Relaxed structures from a DFT study of interstitial Na at the coherent twin boundary on (111) in InP (F-43m); a rotation twin

They can include metastable forms, forms that only their symmetry keeps from distorting, and reference structures, such as a clean host or a free molecule. Many lattices were held, and may come from another functional. Learned potentials proposed many of the starting structures, and made any amorphous part.

A periodic cell with the fault and a point defect at one site (120 In, 1 Na and 120 P atoms, charge +1), relaxed in r2SCAN:
241
Lattice="12.6145 -7.283 0 0 14.566 0 0 0 34.3467" pbc="T T T"
In 10.468 -3.636 0.005
In 0.017 0.014 -0.002
In 8.401 0.014 -0.001
In 12.596 0.051 0.005
In 10.567 3.646 0.005
In 4.209 7.275 -0.001
In 8.437 7.334 0.005
In 2.083 10.89 0.005
In 6.336 10.891 0.005
Na 4.217 2.451 0.855
P 2.125 3.636 2.55
P 6.292 3.636 2.549
P 6.309 -3.634 2.573
P 10.517 -3.636 2.573
P 0.004 0.005 2.569
P 4.208 0.031 2.55
P 8.412 0.005 2.569
P 10.513 3.647 2.573
P 0.004 7.286 2.573
P 4.208 7.288 2.57
P 8.413 7.286 2.573
P 2.107 10.932 2.573
In 8.413 -4.85 3.44
In 2.107 -1.203 3.428
In 6.309 -1.203 3.429
In 10.514 -1.208 3.437
In 0.008 2.431 3.429
In 8.408 2.432 3.429
In 2.109 6.071 3.429
In 6.307 6.071 3.429
In 10.517 6.075 3.436
In 0.003 9.716 3.44
In 4.208 9.714 3.437
In 4.208 2.434 3.66
P 8.411 -4.853 6.006
P 2.107 -1.215 5.999
P 6.305 -1.214 5.999
P 10.513 -1.212 6.005
P 0 2.434 5.999
P 8.412 2.434 6
P 2.099 6.07 6
P 6.313 6.07 6
P 10.514 6.071 6.005
P 0.001 9.713 6.006
P 4.206 9.712 6.005
P 4.206 2.43 6.157
In 10.512 -6.067 6.87
In 4.206 -2.428 6.878
In 8.411 -2.426 6.871
In 2.062 1.192 6.907
In 6.35 1.192 6.907
In 10.514 1.216 6.871
In -0.001 4.859 6.878
In 4.206 4.905 6.908
In 8.413 4.859 6.878
In 2.103 8.499 6.871
In 6.309 8.499 6.871
In 0.001 12.14 6.87
P 10.512 -6.07 9.446
P 8.409 -2.429 9.446
P 10.512 1.213 9.446
P 2.101 8.496 9.447
P 6.307 8.496 9.446
P 0 12.137 9.446
P 4.204 -2.429 9.452
P 2.094 1.208 9.473
P 6.314 1.208 9.473
P -0.001 4.854 9.452
P 4.204 4.864 9.474
P 8.409 4.854 9.452
In 12.605 -4.854 10.32
In 6.308 -1.224 10.32
In 10.509 -1.214 10.308
In 4.204 2.426 10.31
In 8.417 2.429 10.32
In 2.095 6.074 10.32
In 6.313 6.074 10.32
In 10.512 6.069 10.308
In -0.001 9.71 10.306
In 4.204 9.708 10.308
In 8.409 9.709 10.306
In 2.1 13.343 10.32
P 12.61 -4.857 12.887
P 6.305 -1.22 12.886
P 10.509 -1.217 12.878
P 4.203 2.424 12.88
P 8.41 2.425 12.886
P 12.612 2.424 12.877
P 2.098 6.067 12.887
P 6.307 6.068 12.887
P 10.511 6.066 12.878
P 4.203 9.706 12.878
P 8.408 9.707 12.876
P 2.1 13.346 12.886
In 10.506 -3.643 13.74
In 4.202 -0.004 13.74
In 8.408 -0.004 13.74
In 12.609 -0.002 13.739
In 2.1 3.638 13.74
In 6.305 3.638 13.739
In 10.513 3.64 13.74
In 4.202 7.281 13.74
In 8.41 7.281 13.74
In 12.611 7.279 13.739
In 2.1 10.917 13.74
In 6.305 10.917 13.739
P 10.507 -3.646 16.311
P 4.202 -0.005 16.311
P 8.407 -0.005 16.312
P 12.61 -0.004 16.311
P 2.099 3.636 16.311
P 6.304 3.637 16.311
P 10.51 3.637 16.312
P 4.202 7.278 16.312
P 8.408 7.279 16.312
P 12.611 7.278 16.311
P 2.099 10.918 16.311
P 6.304 10.918 16.311
In 8.406 -2.433 17.168
In 12.61 -2.432 17.164
In 2.099 1.209 17.166
In 6.304 1.209 17.166
In 10.509 1.209 17.168
In 4.202 4.85 17.166
In 8.407 4.851 17.165
In 12.612 4.851 17.168
In 2.099 8.491 17.168
In 6.304 8.491 17.168
In 10.509 8.492 17.168
In 4.202 12.132 17.164
P 8.407 -2.432 19.742
P 12.611 -2.432 19.738
P 2.1 1.209 19.74
P 6.305 1.209 19.74
P 10.509 1.21 19.742
P 4.202 4.851 19.74
P 8.408 4.851 19.739
P 12.612 4.851 19.742
P 2.1 8.492 19.742
P 6.305 8.492 19.742
P 10.509 8.492 19.742
P 4.202 12.133 19.738
In 12.612 -4.859 20.592
In 6.303 -1.219 20.592
In 10.51 -1.218 20.594
In 4.202 2.423 20.592
In 8.407 2.424 20.592
In 12.612 2.423 20.594
In 2.099 6.064 20.592
In 6.305 6.064 20.592
In 10.509 6.065 20.594
In 4.202 9.707 20.594
In 8.407 9.706 20.594
In 2.101 13.347 20.592
P 6.305 -1.217 23.167
P 10.512 -1.216 23.17
P -0.001 2.427 23.167
P 4.204 2.425 23.169
P 8.409 2.427 23.167
P 2.1 6.066 23.167
P 6.308 6.066 23.167
P 10.511 6.066 23.17
P -0.001 9.708 23.171
P 4.204 9.709 23.17
P 8.409 9.708 23.17
P 2.103 13.349 23.167
In 10.511 -3.644 24.025
In 0.001 -0.001 24.016
In 4.204 -0.002 24.024
In 8.407 -0.001 24.017
In 2.102 3.639 24.024
In 6.306 3.639 24.023
In 10.511 3.638 24.025
In 0 7.281 24.025
In 4.204 7.279 24.017
In 8.408 7.281 24.025
In 2.101 10.923 24.025
In 6.307 10.923 24.025
P 6.309 -3.639 26.611
P 10.515 -3.642 26.611
P 0.006 0.004 26.6
P 4.206 0.002 26.609
P 8.407 0.003 26.601
P 2.105 3.642 26.609
P 6.308 3.642 26.609
P 10.512 3.642 26.611
P 0.003 7.283 26.611
P 4.206 7.279 26.601
P 8.41 7.283 26.611
P 2.104 10.927 26.611
In 10.508 -1.209 27.445
In 10.521 6.074 27.445
In 4.207 9.705 27.446
In 8.411 -4.854 27.457
In 2.104 -1.21 27.457
In 6.309 -1.209 27.457
In 0.004 2.427 27.456
In 4.207 2.429 27.457
In 8.409 2.427 27.456
In 2.107 6.069 27.456
In 6.306 6.069 27.456
In 0.002 9.712 27.457
P 8.413 -4.851 30.038
P 2.104 -1.204 30.04
P 6.312 -1.203 30.04
P 10.496 -1.199 30.023
P 0.008 2.428 30.039
P 4.208 2.432 30.039
P 8.408 2.427 30.039
P 2.112 6.072 30.039
P 6.304 6.072 30.039
P 10.535 6.085 30.023
P 0.003 9.715 30.038
P 4.208 9.693 30.024
In 12.602 -2.414 30.833
In 8.429 4.869 30.832
In 4.208 12.125 30.835
In 10.515 -6.059 30.891
In 8.408 -2.426 30.891
In 2.112 1.222 30.902
In 6.305 1.222 30.901
In 10.516 1.223 30.891
In 4.208 4.853 30.901
In 2.101 8.499 30.891
In 6.316 8.499 30.891
In 0.008 12.14 30.891
P 12.495 -2.349 33.418
P 8.541 4.936 33.416
P 4.21 12.007 33.42
P 10.538 -6.047 33.471
P 8.39 -2.41 33.471
P 2.131 1.237 33.494
P 6.288 1.237 33.494
P 10.495 1.235 33.471
P 4.21 4.834 33.493
P 2.105 8.478 33.471
P 6.313 8.478 33.471
P 0.029 12.156 33.471
In 4.209 -0.203 34.264
In 1.918 3.757 34.261
In 6.504 3.759 34.259

A periodic cell with the fault and a point defect at one site (120 In, 1 Na and 120 P atoms, charge +1), relaxed in r2SCAN:
241
Lattice="12.6145 -7.283 0 0 14.566 0 0 0 34.3467" pbc="T T T"
Na 2.111 1.23 1.707
P 6.309 -3.643 2.562
P 10.487 -3.619 2.561
P 4.251 -0.017 2.583
P 8.419 0.012 2.562
P 12.61 0.008 2.562
P 10.518 3.641 2.562
P 2.107 3.699 2.585
P 6.34 3.664 2.561
P 4.217 7.291 2.562
P 8.409 7.294 2.562
P 12.58 7.268 2.582
P 2.106 10.898 2.561
In 10.514 -1.198 3.441
In 8.424 2.431 3.441
In 12.61 2.426 3.441
In 6.314 6.085 3.441
In 4.216 9.71 3.441
In 8.403 9.713 3.441
In 12.548 -4.805 3.492
In 6.362 -1.237 3.456
In 4.282 2.477 3.494
In 10.469 6.048 3.455
In 2.107 6.136 3.456
In 2.107 13.276 3.491
P 8.407 -4.852 6.008
P 12.608 -4.848 6.039
P 6.311 -1.212 6.017
P 10.51 -1.209 6.008
P 4.212 2.435 6.04
P 8.413 2.431 6.008
P 2.103 6.076 6.017
P 6.31 6.074 6.008
P 10.511 6.071 6.016
P -0.001 9.711 6.008
P 4.206 9.711 6.008
P 2.103 13.347 6.038
In 8.414 -2.427 6.884
In 12.611 -2.411 6.889
In 2.103 1.216 6.883
In 6.322 1.214 6.889
In 10.513 1.217 6.881
In 12.606 4.848 6.888
In 4.209 4.872 6.889
In 8.407 4.856 6.883
In 2.103 8.505 6.884
In 6.307 8.5 6.881
In 10.499 8.497 6.888
In 4.215 12.131 6.889
P 4.205 -2.428 9.459
P 8.409 -2.429 9.456
P 12.612 -2.425 9.46
P 2.1 1.214 9.455
P 6.307 1.212 9.459
P 10.509 1.214 9.454
P 4.202 4.858 9.46
P 8.405 4.854 9.455
P 12.61 4.855 9.459
P 2.1 8.499 9.456
P 6.305 8.497 9.454
P 10.507 8.495 9.459
In 12.611 -4.855 10.314
In 6.308 -1.216 10.318
In 10.508 -1.212 10.318
In 4.203 2.428 10.314
In 8.409 2.427 10.317
In 12.61 2.426 10.317
In 2.1 6.073 10.319
In 6.305 6.071 10.317
In 10.506 6.067 10.318
In 4.203 9.709 10.317
In 8.405 9.71 10.318
In 2.1 13.351 10.314
P 12.611 -4.858 12.882
P 6.304 -1.216 12.885
P 10.508 -1.216 12.885
P 4.201 2.425 12.882
P 8.406 2.425 12.885
P 12.61 2.425 12.885
P 2.099 6.067 12.886
P 6.303 6.067 12.885
P 10.507 6.066 12.885
P 4.201 9.708 12.885
P 8.405 9.708 12.885
P 2.099 13.35 12.882
In 10.508 -3.644 13.741
In 4.2 -0.003 13.742
In 8.405 -0.002 13.743
In 12.61 -0.003 13.742
In 2.098 3.638 13.741
In 6.303 3.639 13.74
In 10.508 3.639 13.743
In 4.201 7.28 13.743
In 8.405 7.281 13.743
In 12.61 7.28 13.74
In 2.098 10.922 13.742
In 6.303 10.922 13.742
P 10.508 -3.646 16.312
P 4.201 -0.004 16.312
P 8.405 -0.004 16.314
P 12.61 -0.004 16.313
P 2.098 3.637 16.312
P 6.303 3.637 16.312
P 10.508 3.637 16.313
P 4.201 7.279 16.314
P 8.405 7.279 16.314
P 12.611 7.279 16.311
P 2.098 10.92 16.312
P 6.303 10.92 16.313
In 8.406 -2.432 17.168
In 12.61 -2.432 17.168
In 2.098 1.209 17.168
In 6.302 1.21 17.168
In 10.508 1.21 17.168
In 4.201 4.85 17.168
In 8.405 4.851 17.168
In 12.611 4.852 17.168
In 2.098 8.493 17.168
In 6.303 8.493 17.168
In 10.508 8.493 17.168
In 4.2 12.134 17.168
P 8.407 -2.432 19.741
P 12.611 -2.432 19.741
P 2.099 1.21 19.741
P 6.304 1.21 19.741
P 10.509 1.21 19.741
P 4.202 4.851 19.741
P 8.407 4.851 19.741
P 12.612 4.851 19.741
P 2.099 8.492 19.741
P 6.304 8.493 19.741
P 10.509 8.493 19.741
P 4.202 12.134 19.741
In 12.612 -4.86 20.594
In 6.304 -1.218 20.593
In 10.509 -1.218 20.593
In 4.201 2.423 20.594
In 8.407 2.423 20.593
In 12.611 2.424 20.593
In 2.099 6.064 20.593
In 6.304 6.065 20.593
In 10.509 6.065 20.593
In 4.202 9.706 20.593
In 8.407 9.706 20.593
In 2.099 13.348 20.594
P 6.307 -1.216 23.168
P 10.511 -1.216 23.168
P 0 2.425 23.169
P 4.204 2.425 23.169
P 8.41 2.425 23.168
P 2.102 6.066 23.168
P 6.307 6.067 23.168
P 10.512 6.067 23.168
P 0 9.708 23.168
P 4.204 9.708 23.168
P 8.409 9.709 23.168
P 2.102 13.35 23.169
In 10.512 -3.644 24.022
In 4.204 -0.003 24.023
In 8.409 -0.002 24.022
In 2.102 3.639 24.023
In 6.307 3.639 24.021
In 10.512 3.639 24.022
In 0 7.28 24.021
In 4.204 7.28 24.022
In 8.41 7.281 24.022
In 2.102 10.922 24.022
In 6.306 10.922 24.022
In 0 14.564 24.023
P 6.308 -3.641 26.606
P 10.512 -3.64 26.606
P 0.002 0 26.608
P 4.208 0 26.608
P 8.411 0.002 26.606
P 2.105 3.642 26.608
P 6.312 3.643 26.606
P 10.516 3.642 26.606
P 0.002 7.282 26.606
P 4.208 7.282 26.606
P 8.413 7.285 26.606
P 2.105 10.922 26.606
In 2.105 -1.216 27.449
In 0 2.429 27.449
In 4.21 2.43 27.449
In 8.41 -4.853 27.452
In 6.31 -1.214 27.454
In 10.513 -1.212 27.452
In 8.414 2.429 27.452
In 2.105 6.07 27.453
In 6.312 6.071 27.452
In 10.514 6.069 27.454
In 0.003 9.709 27.452
In 4.207 9.709 27.452
P 8.409 -4.85 30.032
P 12.61 -4.847 30.032
P 6.314 -1.212 30.034
P 10.511 -1.208 30.032
P 4.218 2.436 30.031
P 8.419 2.433 30.032
P 2.107 6.075 30.034
P 6.316 6.075 30.032
P 10.514 6.071 30.034
P 0.004 9.708 30.032
P 4.209 9.708 30.032
P 2.107 13.345 30.032
In 2.107 1.217 30.829
In 10.508 -6.067 30.874
In 4.214 -2.432 30.874
In 8.415 -2.425 30.888
In 6.32 1.216 30.874
In 10.517 1.217 30.887
In 0.001 4.867 30.874
In 4.213 4.867 30.874
In 8.413 4.858 30.888
In 2.107 8.501 30.888
In 6.312 8.5 30.886
In 0 12.135 30.875
P 2.108 1.221 33.425
P 10.488 -6.055 33.457
P 8.416 -2.424 33.469
P 12.595 -2.401 33.457
P 6.342 1.228 33.457
P 10.516 1.219 33.467
P 12.613 4.83 33.458
P 4.233 4.882 33.457
P 8.413 4.859 33.469
P 2.107 8.504 33.469
P 6.312 8.501 33.467
P 4.216 12.112 33.457
In 6.326 -3.646 34.332
In 10.513 -3.635 34.332
In 4.282 -0.037 34.275
In 8.429 -0.003 34.332
In 6.315 3.648 34.332
In 10.504 3.638 34.332
In 2.107 3.734 34.274
In 12.548 7.247 34.274
In 0.004 7.305 34.332
In 4.211 7.305 34.332
In 8.4 7.28 34.332
In 2.107 10.925 34.332

A periodic cell with the fault and a point defect at one site (120 In, 1 Na and 120 P atoms, charge +1), relaxed in r2SCAN:
241
Lattice="12.6145 -7.283 0 0 14.566 0 0 0 34.3467" pbc="T T T"
P 4.207 0.004 2.512
P 8.442 0.011 2.544
P 2.08 3.666 2.544
P 6.333 3.666 2.544
P 12.587 7.294 2.545
P 2.098 10.897 2.545
P 6.316 10.896 2.545
P 10.516 -3.64 2.558
P 10.512 3.642 2.558
P 0.002 7.286 2.555
P 4.207 7.287 2.558
P 8.412 7.285 2.556
In 8.425 -4.862 3.42
In 6.382 -1.254 3.361
In 10.529 -1.218 3.42
In -0.001 2.431 3.42
In 8.414 2.431 3.42
In 12.603 2.421 3.42
In 4.207 2.517 3.36
In 2.103 6.088 3.42
In 6.311 6.088 3.42
In 10.5 6.064 3.42
In 4.207 9.71 3.42
In 2.034 13.313 3.361
Na 4.213 0.013 5.143
P 12.589 -4.835 5.995
P 6.353 -1.234 6.016
P 10.521 -1.204 5.996
P 8.441 2.448 5.996
P 4.208 2.484 6.016
P 2.097 6.076 5.996
P 6.318 6.076 5.996
P 10.509 6.079 5.996
P 0.005 9.708 5.996
P 4.208 9.682 5.996
P 8.411 9.707 5.996
P 2.065 13.334 6.015
In 8.464 -2.453 6.892
In 10.525 1.215 6.879
In 2.034 1.261 6.93
In 6.382 1.26 6.931
In 12.568 4.831 6.891
In 0.001 4.87 6.879
In 4.208 4.921 6.893
In 8.415 4.87 6.879
In 2.097 8.494 6.879
In 6.318 8.494 6.879
In 10.505 8.497 6.879
In 4.209 12.061 6.928
P 10.514 -6.067 9.454
P 8.419 -2.429 9.46
P 2.098 1.22 9.484
P 6.316 1.22 9.485
P 10.514 1.216 9.454
P 0.003 4.859 9.454
P 4.207 4.867 9.46
P 8.411 4.859 9.454
P 12.61 4.854 9.459
P 2.103 8.5 9.453
P 6.31 8.5 9.454
P 4.207 12.134 9.483
In 8.412 -4.858 10.322
In 12.603 -4.845 10.331
In 6.319 -1.218 10.323
In 10.519 -1.209 10.322
In 4.206 2.442 10.323
In 8.425 2.438 10.331
In 2.1 6.075 10.322
In 6.313 6.075 10.322
In 10.509 6.074 10.321
In 0.001 9.708 10.321
In 4.207 9.698 10.33
In 2.095 13.349 10.323
P 8.411 -4.854 12.888
P 12.613 -4.852 12.894
P 2.102 -1.213 12.887
P 6.31 -1.213 12.888
P 10.514 -1.212 12.888
P 4.206 2.431 12.888
P 8.414 2.431 12.894
P 2.103 6.072 12.888
P 6.309 6.072 12.888
P 10.512 6.071 12.887
P 0.001 9.712 12.887
P 4.206 9.709 12.894
In 6.309 -3.642 13.749
In -0.001 0.002 13.749
In 4.206 0.002 13.745
In 8.412 0.001 13.749
In 2.102 3.645 13.749
In 6.309 3.645 13.749
In 0.001 7.285 13.75
In 2.102 10.925 13.749
In 10.51 -3.638 13.752
In 10.516 3.645 13.752
In 4.206 7.281 13.752
In 8.411 7.285 13.75
P 6.307 -3.641 16.317
P 10.511 -3.641 16.319
P 0 0 16.317
P 4.205 0 16.313
P 8.41 0 16.317
P 2.102 3.642 16.317
P 6.307 3.642 16.317
P 10.513 3.642 16.319
P 0 7.283 16.318
P 4.205 7.282 16.319
P 8.41 7.283 16.318
P 2.102 10.925 16.317
In 10.512 -6.069 17.175
In 4.205 -2.427 17.174
In 8.409 -2.427 17.176
In 2.102 1.214 17.174
In 6.307 1.214 17.174
In 10.512 1.214 17.175
In 0 4.856 17.175
In 4.204 4.855 17.176
In 8.409 4.856 17.175
In 2.102 8.497 17.175
In 6.307 8.497 17.175
In 0 12.139 17.176
P 4.204 -2.428 19.744
P 8.408 -2.428 19.747
P 2.101 1.213 19.744
P 6.306 1.213 19.744
P 10.511 1.213 19.746
P -0.001 4.854 19.746
P 4.204 4.854 19.747
P 8.408 4.854 19.746
P 2.101 8.496 19.746
P 6.306 8.496 19.746
P 10.511 8.496 19.746
P -0.001 12.138 19.747
In 2.101 -1.215 20.601
In 6.305 -1.214 20.6
In 10.511 -1.215 20.601
In -0.001 2.427 20.6
In 4.203 2.426 20.601
In 8.408 2.427 20.6
In 12.613 2.427 20.601
In 2.101 6.068 20.601
In 6.306 6.069 20.601
In 10.51 6.068 20.601
In 4.203 9.71 20.6
In 8.408 9.71 20.601
P 12.613 -4.857 23.172
P 6.305 -1.215 23.173
P 10.511 -1.215 23.173
P 4.203 2.426 23.173
P 8.408 2.426 23.172
P 2.101 6.067 23.173
P 6.306 6.068 23.173
P 10.511 6.068 23.173
P -0.001 9.709 23.173
P 4.203 9.709 23.173
P 8.408 9.709 23.173
P 2.102 13.351 23.173
In 10.51 -3.643 24.029
In 4.203 -0.002 24.031
In 8.408 -0.002 24.029
In 12.613 -0.002 24.03
In 2.101 3.64 24.03
In 6.306 3.64 24.029
In 10.51 3.64 24.029
In 4.203 7.281 24.029
In 8.408 7.281 24.03
In 2.101 10.923 24.03
In 6.306 10.923 24.029
In -0.001 14.564 24.029
P 10.511 -3.643 26.611
P 0 -0.001 26.611
P 4.204 -0.001 26.613
P 8.408 -0.001 26.611
P 2.102 3.64 26.611
P 6.307 3.64 26.611
P 10.512 3.64 26.611
P -0.001 7.282 26.611
P 4.204 7.281 26.611
P 8.409 7.281 26.612
P 2.102 10.923 26.611
P 6.306 10.923 26.611
In 12.613 -4.856 27.459
In 6.307 -1.215 27.46
In 10.511 -1.215 27.459
In 4.205 2.427 27.46
In 8.41 2.427 27.459
In 2.102 6.067 27.46
In 6.307 6.067 27.46
In 10.512 6.068 27.459
In 0 9.71 27.46
In 4.205 9.709 27.459
In 8.408 9.709 27.46
In 2.102 13.351 27.461
P 12.612 -4.855 30.037
P 6.307 -1.215 30.039
P 10.511 -1.213 30.037
P 4.204 2.427 30.039
P 8.412 2.428 30.036
P 2.102 6.066 30.037
P 6.308 6.067 30.037
P 10.513 6.069 30.037
P 0.002 9.71 30.037
P 4.205 9.707 30.037
P 8.408 9.71 30.037
P 2.102 13.351 30.039
In 10.51 -6.069 30.885
In 8.411 -2.429 30.886
In 12.612 -2.427 30.885
In 2.099 1.215 30.881
In 6.31 1.215 30.881
In 10.514 1.214 30.885
In 4.205 4.855 30.886
In 8.412 4.856 30.885
In 2.102 8.493 30.885
In 6.307 8.494 30.886
In -0.001 12.137 30.887
In 4.205 12.134 30.881
P 10.508 -6.066 33.465
P 8.413 -2.429 33.468
P 12.61 -2.424 33.465
P 2.095 1.219 33.464
P 6.317 1.219 33.464
P 10.518 1.217 33.465
P 4.206 4.858 33.468
P 8.416 4.858 33.465
P 12.613 4.854 33.468
P 2.104 8.491 33.466
P 6.308 8.491 33.466
P 4.205 12.129 33.465
In 10.514 -3.642 34.323
In 4.206 0.001 34.262
In 8.42 0 34.308
In 6.312 3.65 34.308
In 10.512 3.641 34.323
In 2.099 3.65 34.308
In 0.001 7.283 34.321
In 4.206 7.285 34.323
In 8.411 7.283 34.321
In 12.607 7.283 34.309
In 2.099 10.918 34.308
In 6.313 10.918 34.308

A periodic cell with the fault and a point defect at one site (120 In, 1 Na and 120 P atoms, charge +1), relaxed in r2SCAN:
241
Lattice="12.6145 -7.283 0 0 14.566 0 0 0 34.3467" pbc="T T T"
P 8.409 0 2.544
P 4.205 7.283 2.544
P 6.312 -3.644 2.559
P 10.514 -3.643 2.563
P 0.001 -0.001 2.568
P 4.203 -0.002 2.563
P 2.101 3.64 2.563
P 6.303 3.639 2.558
P 10.512 3.643 2.564
P 0 7.287 2.559
P 8.412 7.281 2.564
P 2.103 10.926 2.564
In 8.413 -4.857 3.414
In 2.103 -1.214 3.417
In 6.313 -1.214 3.398
In 10.509 -1.21 3.397
In 0 2.427 3.417
In 4.203 2.426 3.413
In 8.408 2.423 3.398
In 2.106 6.073 3.397
In 6.303 6.069 3.398
In 10.513 6.069 3.418
In 0 9.713 3.414
In 4.208 9.705 3.398
P 8.415 -4.855 5.996
P 2.102 -1.21 6.003
P 6.322 -1.208 5.977
P 10.503 -1.201 5.976
P 0.001 2.429 6.003
P 4.203 2.428 5.996
P 8.407 2.417 5.976
P 2.114 6.082 5.976
P 6.295 6.075 5.976
P 10.515 6.073 6.004
P 0.002 9.718 5.997
P 4.21 9.7 5.977
In 4.222 -2.434 6.792
In 8.416 -2.427 6.846
In 6.306 1.213 6.846
In 10.513 1.221 6.846
In 8.396 4.849 6.793
In 0.002 4.877 6.79
In 4.202 4.856 6.846
In 2.105 8.504 6.846
In 6.313 8.496 6.846
In 10.512 -6.065 6.863
In 2.106 1.218 6.863
In 0.002 12.139 6.863
P 4.332 -2.494 9.383
P 8.436 -2.433 9.433
P 6.289 1.204 9.433
P 10.511 1.246 9.433
P 4.184 4.85 9.433
P 8.292 4.792 9.384
P 0.003 5.009 9.381
P 2.108 8.529 9.433
P 6.331 8.486 9.433
P 10.541 -6.076 9.46
P 2.08 1.207 9.46
P 0.004 12.173 9.461
In 2.293 -1.317 10.223
In 0.003 2.656 10.221
In 10.332 5.969 10.226
In 8.424 -4.857 10.306
In 6.36 -1.206 10.313
In 10.487 -1.166 10.313
In 4.196 2.426 10.306
In 8.389 2.391 10.313
In 2.133 6.118 10.313
In 6.262 6.076 10.313
In 0.002 9.73 10.306
In 4.231 9.672 10.313
Na 0.011 0.02 11.163
P 8.412 -4.851 12.876
P 2.085 -1.197 12.858
P 6.308 -1.21 12.881
P 10.515 -1.21 12.881
P 0.003 2.412 12.857
P 4.208 2.432 12.876
P 8.413 2.434 12.881
P 2.104 6.073 12.881
P 6.311 6.074 12.881
P 10.537 6.087 12.859
P 0.002 9.715 12.876
P 4.207 9.717 12.881
In 6.31 -3.638 13.743
In 10.515 -3.642 13.736
In 4.203 0.006 13.735
In 8.411 0.005 13.749
In 2.104 3.642 13.736
In 6.309 3.645 13.743
In 10.518 3.65 13.735
In 0.002 7.289 13.743
In 4.207 7.288 13.749
In 8.417 7.289 13.735
In 2.101 10.933 13.735
In 0.003 0.006 13.97
P 6.309 -3.64 16.312
P 10.515 -3.636 16.307
P 4.208 -0.002 16.307
P 8.411 0.002 16.316
P 2.102 3.646 16.307
P 6.308 3.643 16.312
P 10.51 3.644 16.307
P 0.001 7.285 16.312
P 4.206 7.285 16.316
P 8.409 7.281 16.307
P 2.107 10.927 16.307
P 0.002 0.002 16.468
In 10.471 -6.043 17.212
In 4.208 -2.427 17.179
In 8.409 -2.426 17.176
In 2.146 1.24 17.213
In 6.309 1.216 17.176
In 10.514 1.215 17.175
In 0.001 4.859 17.179
In 4.207 4.857 17.176
In 8.409 4.856 17.179
In 2.103 8.497 17.175
In 6.308 8.499 17.176
In 0.001 12.092 17.212
P 4.206 -2.43 19.747
P 8.41 -2.429 19.746
P 6.307 1.213 19.746
P 10.513 1.213 19.745
P 0 4.855 19.747
P 4.205 4.853 19.746
P 8.409 4.853 19.747
P 2.102 8.496 19.745
P 6.308 8.496 19.746
P 10.504 -6.066 19.772
P 2.11 1.217 19.773
P 0 12.128 19.772
In 8.4 -4.851 20.622
In 6.308 -1.214 20.608
In 10.51 -1.215 20.607
In 0 2.432 20.615
In 4.215 2.432 20.622
In 8.41 2.425 20.607
In 2.104 6.068 20.607
In 6.306 6.069 20.607
In 10.507 6.065 20.615
In 0 9.698 20.622
In 4.204 9.707 20.608
In 2.107 13.348 20.615
P 12.613 -4.858 23.183
P 6.306 -1.217 23.177
P 10.51 -1.217 23.177
P 4.206 2.426 23.188
P 8.409 2.424 23.177
P 12.613 2.421 23.188
P 2.101 6.065 23.177
P 6.306 6.066 23.177
P 10.51 6.065 23.183
P 4.203 9.707 23.177
P 8.405 9.709 23.188
P 2.102 13.348 23.183
In 10.51 -3.643 24.044
In 4.205 -0.004 24.044
In 8.408 -0.004 24.042
In 12.613 -0.008 24.044
In 2.101 3.639 24.044
In 6.309 3.64 24.044
In 10.509 3.637 24.044
In 4.203 7.279 24.042
In 8.406 7.279 24.044
In 12.613 7.279 24.043
In 2.102 10.92 24.044
In 6.302 10.923 24.044
P 10.51 -3.646 26.622
P 4.203 -0.005 26.622
P 8.407 -0.005 26.62
P 12.612 -0.006 26.622
P 2.1 3.637 26.622
P 6.306 3.637 26.622
P 10.509 3.637 26.621
P 4.202 7.278 26.62
P 8.407 7.278 26.621
P 12.612 7.278 26.621
P 2.1 10.92 26.622
P 6.304 10.92 26.622
In 12.612 -4.86 27.476
In 6.305 -1.218 27.476
In 10.51 -1.218 27.476
In 4.203 2.423 27.473
In 8.407 2.423 27.476
In 12.612 2.423 27.473
In 2.1 6.065 27.476
In 6.305 6.065 27.476
In 10.51 6.064 27.476
In 4.202 9.706 27.476
In 8.407 9.706 27.473
In 2.1 13.348 27.476
P 12.612 -4.86 30.049
P 6.305 -1.219 30.049
P 10.51 -1.218 30.049
P 4.201 2.423 30.046
P 8.406 2.423 30.049
P 12.612 2.425 30.046
P 2.099 6.066 30.049
P 6.304 6.064 30.049
P 10.509 6.064 30.049
P 4.203 9.706 30.049
P 8.409 9.705 30.046
P 2.1 13.347 30.05
In 8.408 -2.434 30.899
In 12.612 -2.432 30.902
In 2.1 1.209 30.902
In 6.303 1.209 30.899
In 10.51 1.211 30.899
In 4.201 4.85 30.899
In 8.407 4.851 30.902
In 12.612 4.852 30.902
In 2.099 8.494 30.899
In 6.307 8.492 30.899
In 10.51 8.492 30.902
In 4.203 12.134 30.902
P 8.41 -2.433 33.475
P 12.613 -2.43 33.479
P 2.1 1.21 33.479
P 6.302 1.21 33.475
P 10.512 1.214 33.475
P 4.201 4.85 33.475
P 8.407 4.852 33.479
P 12.613 4.853 33.479
P 2.1 8.497 33.475
P 6.309 8.493 33.475
P 10.512 8.493 33.479
P 4.204 12.135 33.479
In 10.512 -3.645 34.33
In 4.202 -0.004 34.33
In 8.408 -0.003 34.314
In 12.613 0 34.327
In 2.1 3.638 34.33
In 6.304 3.637 34.326
In 10.511 3.64 34.33
In 4.204 7.28 34.314
In 8.41 7.279 34.33
In 2.101 10.923 34.33
In 6.308 10.92 34.327
In -0.001 14.563 34.333
